Relaxed structures: P63/mmc NiSb(10-11) on P4/mmm MnAl(001)

1 cell of NiSb(10-11) on 3 of MnAl(001), with [1-210] along [110]; the film is strained by +0.8% and −3.4% in the plane and +1.3% along its normal. The learned potential PET-MAD placed the film on the substrate, for up to three pairs of terminations. DFT then relaxed up to 6 Å on each side of the interface, with the rest of the substrate held and the rest of the film rigid, and the same atoms of each slab alone.

The interface (12 Al, 12 Mn, 10 Ni and 10 Sb atoms), relaxed in r2SCAN+rVV10:
44
Lattice="2.7903 2.7903 0 -5.5807 2.7903 0 0 0 40.32" pbc="T T F"
Al -1.395 1.395 6.803
Al 1.395 1.395 6.803
Al -1.395 4.186 6.803
Mn 0 0 8.563
Mn -2.79 2.79 8.563
Mn 0 2.79 8.563
Al -1.395 1.395 10.323
Al 1.395 1.395 10.323
Al -1.395 4.186 10.323
Mn 0 0 12.083
Mn -2.79 2.79 12.083
Mn 0 2.79 12.083
Al -1.395 1.395 13.843
Al 1.395 1.395 13.843
Al -1.395 4.186 13.843
Mn -0.003 0.003 15.648
Mn -2.788 2.788 15.618
Mn -0.002 2.792 15.606
Al -1.409 1.408 17.416
Al 1.386 1.405 17.407
Al -1.379 4.169 17.401
Mn -0.014 0.013 19.108
Mn -2.801 2.802 19.189
Mn 0.019 2.772 19.3
Sb -1.558 4.349 21.122
Ni -4.157 4.16 21.162
Sb -1.105 1.108 21.41
Ni -2.668 2.667 22.706
Sb 1.315 1.477 23.832
Ni -1.222 1.224 24.102
Sb -0.975 3.767 24.378
Ni -2.575 5.368 25.524
Sb -1.377 1.372 26.729
Ni -1.131 3.916 26.96
Sb -3.676 3.671 27.192
Ni 0.32 2.465 28.391
Sb -1.265 4.048 29.599
Ni -3.811 3.806 29.812
Sb -0.783 0.779 29.993
Ni -2.372 2.361 31.219
Ni -0.914 0.903 32.519
Sb -3.961 3.949 32.45
Sb -0.596 3.378 32.982
Ni -2.206 4.981 33.781

The strained slab of P63/mmc NiSb(10-11) alone (10 Ni and 10 Sb atoms), relaxed in r2SCAN+rVV10:
20
Lattice="2.7903 2.7903 0 -5.5807 2.7903 0 0 0 25.92" pbc="T T F"
Sb -1.741 4.54 6.573
Sb -1.131 1.155 7.006
Ni 1.339 1.474 7.058
Ni -2.718 2.718 8.231
Sb 1.282 1.507 9.521
Ni -1.26 1.258 9.672
Sb -1.03 3.82 9.85
Ni -2.595 5.388 11.138
Sb -1.404 1.402 12.302
Ni -1.158 3.946 12.534
Sb -3.703 3.701 12.765
Ni 0.294 2.494 13.964
Sb -1.292 4.078 15.172
Ni -3.838 3.836 15.386
Sb -0.81 0.809 15.566
Ni -2.399 2.391 16.792
Sb -3.988 3.979 18.023
Ni -0.941 0.933 18.093
Sb -0.623 3.408 18.555
Ni -2.233 5.011 19.355

The interface (12 Al, 12 Mn, 10 Ni and 10 Sb atoms), relaxed in r2SCAN+rVV10:
44
Lattice="2.7903 2.7903 0 -5.5807 2.7903 0 0 0 40.32" pbc="T T F"
Al -1.395 1.395 6.8
Al 1.395 1.395 6.8
Al -1.395 4.186 6.8
Mn 0 0 8.56
Mn -2.79 2.79 8.56
Mn 0 2.79 8.56
Al -1.395 1.395 10.32
Al 1.395 1.395 10.32
Al -1.395 4.186 10.32
Mn 0 0 12.08
Mn -2.79 2.79 12.08
Mn 0 2.79 12.08
Al -1.395 1.395 13.841
Al 1.395 1.395 13.841
Al -1.395 4.186 13.841
Mn -0.005 0.005 15.59
Mn 0.01 2.78 15.627
Mn -2.793 2.793 15.654
Al -1.365 1.365 17.422
Al 1.39 1.4 17.435
Al -1.41 4.201 17.386
Mn -2.766 2.768 19.047
Mn -0.04 2.831 19.223
Mn -2.741 5.531 19.503
Ni -1.505 1.504 20.68
Sb -3.2 3.21 21.656
Ni -0.102 0.108 22.145
Sb 0.144 2.648 22.221
Ni -1.427 4.222 23.437
Sb -0.226 0.228 24.695
Ni 0.002 2.792 24.903
Sb -2.536 2.541 25.088
Ni -4.117 4.114 26.316
Sb -0.121 2.908 27.514
Ni -2.666 2.662 27.745
Sb -2.42 5.207 27.977
Ni -1.222 1.219 29.153
Sb -2.802 2.795 30.4
Ni -2.57 5.357 30.594
Sb 0.477 2.312 30.78
Ni -1.13 3.911 32.014
Ni 0.381 2.396 33.242
Sb -2.719 5.497 33.261
Sb -2.15 2.139 33.714

The strained slab of P63/mmc NiSb(10-11) alone (10 Ni and 10 Sb atoms), relaxed in r2SCAN+rVV10:
20
Lattice="2.7903 2.7903 0 -5.5807 2.7903 0 0 0 25.92" pbc="T T F"
Ni -1.512 1.516 6.553
Sb -3.124 3.136 7.354
Ni -0.021 0.033 7.849
Sb 0.235 2.56 7.862
Ni -1.343 4.144 9.12
Sb -0.126 0.138 10.362
Ni 0.112 2.69 10.512
Sb -2.442 2.454 10.722
Ni -4.024 4.036 11.956
Sb -0.028 2.83 13.153
Ni -2.573 2.584 13.385
Sb -2.327 5.129 13.617
Ni -1.128 1.141 14.793
Sb -2.709 2.717 16.039
Ni -2.476 5.279 16.234
Sb 0.57 2.234 16.42
Ni -1.037 3.833 17.654
Ni 0.474 2.318 18.881
Sb -2.626 5.419 18.9
Sb -2.057 2.061 19.354

The interface (12 Al, 12 Mn, 10 Ni and 10 Sb atoms), relaxed in r2SCAN+rVV10:
44
Lattice="2.7903 2.7903 0 -5.5807 2.7903 0 0 0 40.32" pbc="T T F"
Mn 0 0 6.776
Mn -2.79 2.79 6.776
Mn 0 2.79 6.776
Al -1.395 1.395 8.536
Al 1.395 1.395 8.536
Al -1.395 4.186 8.536
Mn 0 0 10.296
Mn -2.79 2.79 10.296
Mn 0 2.79 10.296
Al -1.395 1.395 12.057
Al 1.395 1.395 12.057
Al -1.395 4.186 12.057
Mn 0 0 13.817
Mn -2.79 2.79 13.817
Mn 0 2.79 13.817
Al -1.397 1.397 15.593
Al 1.392 1.399 15.571
Al -1.387 4.178 15.584
Mn -2.814 2.815 17.289
Mn -2.788 5.579 17.325
Mn 0.032 2.759 17.362
Al -1.39 4.18 18.914
Al -1.414 1.415 19.014
Al -4.148 4.148 19.192
Ni -0.05 2.839 20.393
Sb -1.666 4.455 21.615
Ni -4.178 4.176 21.798
Sb -1.156 1.153 21.988
Ni -2.732 2.729 23.249
Sb 1.25 1.531 24.44
Ni -1.294 1.291 24.674
Sb -1.045 3.836 24.901
Ni -2.643 5.416 26.099
Sb -1.437 1.42 27.297
Ni -1.191 3.964 27.528
Sb -3.736 3.719 27.76
Ni 0.253 2.521 28.936
Sb -1.328 4.098 30.183
Ni -3.885 3.869 30.377
Sb -0.839 0.824 30.563
Ni -2.446 2.423 31.797
Ni -0.935 0.908 33.024
Sb -4.035 4.009 33.043
Sb -0.675 3.442 33.497
